Relaxed structures: Sc2Cu2S2TeSe

In Sc2Cu2S2TeSe, every Sc atom was replaced by Al or Lu. Each began in the structure of Sc2Cu2S2TeSe, and the atoms and the lattice relaxed within its symmetry.

Sc2Cu2S2TeSe (Cm), relaxed in GAM (VASP):
{"group": "Cm", "cell": {"a": 14.439, "b": 3.883, "c": 6.948, "beta": 113.05}, "sites": [["Cu", "2a", 0.0606, 0, 0.3915], ["Cu", "2a", 0.432, 0.5, 0.589], ["S", "2a", 0.1459, 0.5, 0.3315], ["S", "2a", 0.3575, 0, 0.6743], ["Sc", "2a", 0.2466, 0.5, 0.7176], ["Sc", "2a", 0.2621, 0, 0.2832], ["Se", "2a", 0.3718, 0.5, 0.1922], ["Te", "2a", 0.1235, 0, 0.8207]]}

Sc2Cu2S2TeSe (Cm), relaxed in r2SCAN+SOC (our DFT code):
{"group": "Cm", "cell": {"a": 14.093, "b": 3.822, "c": 6.738, "beta": 113.24}, "sites": [["Cu", "2a", 0.073, 0, 0.418], ["Cu", "2a", 0.4363, 0.5, 0.61], ["S", "2a", 0.1368, 0.5, 0.3199], ["S", "2a", 0.3581, 0, 0.6704], ["Sc", "2a", 0.2418, 0.5, 0.7243], ["Sc", "2a", 0.2485, 0, 0.2652], ["Se", "2a", 0.1252, 0, 0.8112], ["Te", "2a", 0.3804, 0.5, 0.181]]}

Al2Cu2S2TeSe (Cm), relaxed in PBEsol (our DFT code):
{"group": "Cm", "cell": {"a": 13.832, "b": 3.697, "c": 6.416, "beta": 111.1}, "sites": [["Al", "2a", 0.2423, 0.5, 0.724], ["Al", "2a", 0.2503, 0, 0.266], ["Cu", "2a", 0.0549, 0, 0.3909], ["Cu", "2a", 0.453, 0.5, 0.6473], ["S", "2a", 0.1449, 0.5, 0.3389], ["S", "2a", 0.3517, 0, 0.6489], ["Se", "2a", 0.136, 0, 0.8176], ["Te", "2a", 0.3669, 0.5, 0.1663]]}

Al2Cu2S2TeSe (Cm), relaxed in r2SCAN (our DFT code):
{"group": "Cm", "cell": {"a": 13.99, "b": 3.705, "c": 6.477, "beta": 111.01}, "sites": [["Al", "2a", 0.2413, 0.5, 0.7224], ["Al", "2a", 0.252, 0, 0.2693], ["Cu", "2a", 0.0514, 0, 0.3893], ["Cu", "2a", 0.4556, 0.5, 0.6538], ["S", "2a", 0.1469, 0.5, 0.3389], ["S", "2a", 0.3505, 0, 0.6484], ["Se", "2a", 0.1368, 0, 0.8146], ["Te", "2a", 0.3654, 0.5, 0.1634]]}

Al2Cu2S2TeSe (Cm), relaxed in GAM (VASP):
{"group": "Cm", "cell": {"a": 14.374, "b": 3.73, "c": 6.892, "beta": 110.33}, "sites": [["Al", "2a", 0.2287, 0.5, 0.6975], ["Al", "2a", 0.2711, 0, 0.3181], ["Cu", "2a", 0.0446, 0, 0.3891], ["Cu", "2a", 0.4522, 0.5, 0.6486], ["S", "2a", 0.1588, 0.5, 0.339], ["S", "2a", 0.3516, 0, 0.6669], ["Se", "2a", 0.1327, 0, 0.78], ["Te", "2a", 0.3603, 0.5, 0.1608]]}

Al2Cu2S2TeSe (Cm), relaxed in r2SCAN+SOC (our DFT code):
{"group": "Cm", "cell": {"a": 13.987, "b": 3.705, "c": 6.478, "beta": 110.97}, "sites": [["Al", "2a", 0.2481, 0.5, 0.7307], ["Al", "2a", 0.2587, 0, 0.2777], ["Cu", "2a", 0.0443, 0, 0.3459], ["Cu", "2a", 0.4486, 0.5, 0.6105], ["S", "2a", 0.1495, 0.5, 0.3518], ["S", "2a", 0.3531, 0, 0.661], ["Se", "2a", 0.3632, 0.5, 0.1854], ["Te", "2a", 0.1346, 0, 0.8369]]}

Lu2Cu2S2TeSe (Cm), relaxed in PBEsol (our DFT code):
{"group": "Cm", "cell": {"a": 14.077, "b": 3.871, "c": 6.825, "beta": 113.06}, "sites": [["Cu", "2a", 0.0683, 0, 0.4025], ["Cu", "2a", 0.4237, 0.5, 0.5719], ["Lu", "2a", 0.2533, 0.5, 0.7403], ["Lu", "2a", 0.2561, 0, 0.2705], ["S", "2a", 0.1372, 0.5, 0.329], ["S", "2a", 0.3676, 0, 0.6793], ["Se", "2a", 0.3797, 0.5, 0.1892], ["Te", "2a", 0.1142, 0, 0.8174]]}

Lu2Cu2S2TeSe (Cm), relaxed in r2SCAN (our DFT code):
{"group": "Cm", "cell": {"a": 14.268, "b": 3.923, "c": 6.946, "beta": 113.33}, "sites": [["Cu", "2a", 0.0732, 0, 0.4247], ["Cu", "2a", 0.4352, 0.5, 0.6029], ["Lu", "2a", 0.2443, 0, 0.2568], ["Lu", "2a", 0.2459, 0.5, 0.7309], ["S", "2a", 0.1336, 0.5, 0.3253], ["S", "2a", 0.3614, 0, 0.6656], ["Se", "2a", 0.1233, 0, 0.8084], ["Te", "2a", 0.3831, 0.5, 0.1855]]}

Lu2Cu2S2TeSe (Cm), relaxed in GAM (VASP):
{"group": "Cm", "cell": {"a": 14.729, "b": 4.032, "c": 7.202, "beta": 113.67}, "sites": [["Cu", "2a", 0.0665, 0, 0.4179], ["Cu", "2a", 0.4417, 0.5, 0.6068], ["Lu", "2a", 0.2448, 0, 0.2635], ["Lu", "2a", 0.2457, 0.5, 0.7269], ["S", "2a", 0.1381, 0.5, 0.3306], ["S", "2a", 0.3566, 0, 0.6605], ["Se", "2a", 0.1282, 0, 0.8075], ["Te", "2a", 0.3784, 0.5, 0.1861]]}

Lu2Cu2S2TeSe (Cm), relaxed in r2SCAN+SOC (our DFT code):
{"group": "Cm", "cell": {"a": 14.263, "b": 3.92, "c": 6.938, "beta": 113.28}, "sites": [["Cu", "2a", 0.0732, 0, 0.4246], ["Cu", "2a", 0.4352, 0.5, 0.6031], ["Lu", "2a", 0.2445, 0, 0.2569], ["Lu", "2a", 0.2458, 0.5, 0.7309], ["S", "2a", 0.1337, 0.5, 0.3252], ["S", "2a", 0.3612, 0, 0.6656], ["Se", "2a", 0.1232, 0, 0.8086], ["Te", "2a", 0.3831, 0.5, 0.1852]]}

Al2Cu2S2TeSe (Cm), held on the lattice of Sc2Cu2S2TeSe, relaxed in HSE06 (our DFT code):
{"group": "Cm", "cell": {"a": 14.293, "b": 3.83, "c": 6.75, "beta": 113.74}, "sites": [["Al", "2a", 0.2361, 0.5, 0.7154], ["Al", "2a", 0.2606, 0, 0.2966], ["Cu", "2a", 0.0471, 0, 0.3845], ["Cu", "2a", 0.4539, 0.5, 0.6596], ["S", "2a", 0.1531, 0.5, 0.3358], ["S", "2a", 0.3556, 0, 0.6632], ["Se", "2a", 0.1366, 0, 0.7832], ["Te", "2a", 0.3569, 0.5, 0.1618]]}

Al2Cu2S2TeSe (Cm), held on the lattice of Sc2Cu2S2TeSe, relaxed in PBEsol (our DFT code):
{"group": "Cm", "cell": {"a": 13.905, "b": 3.775, "c": 6.625, "beta": 113.17}, "sites": [["Al", "2a", 0.2486, 0.5, 0.7255], ["Al", "2a", 0.258, 0, 0.2778], ["Cu", "2a", 0.0482, 0, 0.3588], ["Cu", "2a", 0.4452, 0.5, 0.6062], ["S", "2a", 0.1451, 0.5, 0.3479], ["S", "2a", 0.3556, 0, 0.6599], ["Se", "2a", 0.3627, 0.5, 0.1934], ["Te", "2a", 0.1368, 0, 0.8304]]}

Al2Cu2S2TeSe (Cm), held on the lattice of Sc2Cu2S2TeSe, relaxed in r2SCAN (our DFT code):
{"group": "Cm", "cell": {"a": 14.094, "b": 3.822, "c": 6.738, "beta": 113.26}, "sites": [["Al", "2a", 0.2375, 0.5, 0.7174], ["Al", "2a", 0.2587, 0, 0.2922], ["Cu", "2a", 0.0491, 0, 0.3917], ["Cu", "2a", 0.4526, 0.5, 0.6482], ["S", "2a", 0.1493, 0.5, 0.3385], ["S", "2a", 0.357, 0, 0.6589], ["Se", "2a", 0.136, 0, 0.7899], ["Te", "2a", 0.3598, 0.5, 0.1632]]}

Al2Cu2S2TeSe (Cm), held on the lattice of Sc2Cu2S2TeSe, relaxed in GAM (VASP):
{"group": "Cm", "cell": {"a": 14.439, "b": 3.883, "c": 6.949, "beta": 113.02}, "sites": [["Al", "2a", 0.2309, 0.5, 0.7022], ["Al", "2a", 0.2698, 0, 0.3151], ["Cu", "2a", 0.0371, 0, 0.3886], ["Cu", "2a", 0.4525, 0.5, 0.6741], ["S", "2a", 0.162, 0.5, 0.3415], ["S", "2a", 0.3605, 0, 0.6642], ["Se", "2a", 0.1342, 0, 0.7653], ["Te", "2a", 0.3529, 0.5, 0.149]]}

Al2Cu2S2TeSe (Cm), held on the lattice of Sc2Cu2S2TeSe, relaxed in r2SCAN+SOC (our DFT code):
{"group": "Cm", "cell": {"a": 14.092, "b": 3.822, "c": 6.737, "beta": 113.24}, "sites": [["Al", "2a", 0.2375, 0.5, 0.7173], ["Al", "2a", 0.2586, 0, 0.2919], ["Cu", "2a", 0.0492, 0, 0.3919], ["Cu", "2a", 0.4526, 0.5, 0.6486], ["S", "2a", 0.1492, 0.5, 0.3385], ["S", "2a", 0.357, 0, 0.6587], ["Se", "2a", 0.1359, 0, 0.7901], ["Te", "2a", 0.3599, 0.5, 0.163]]}
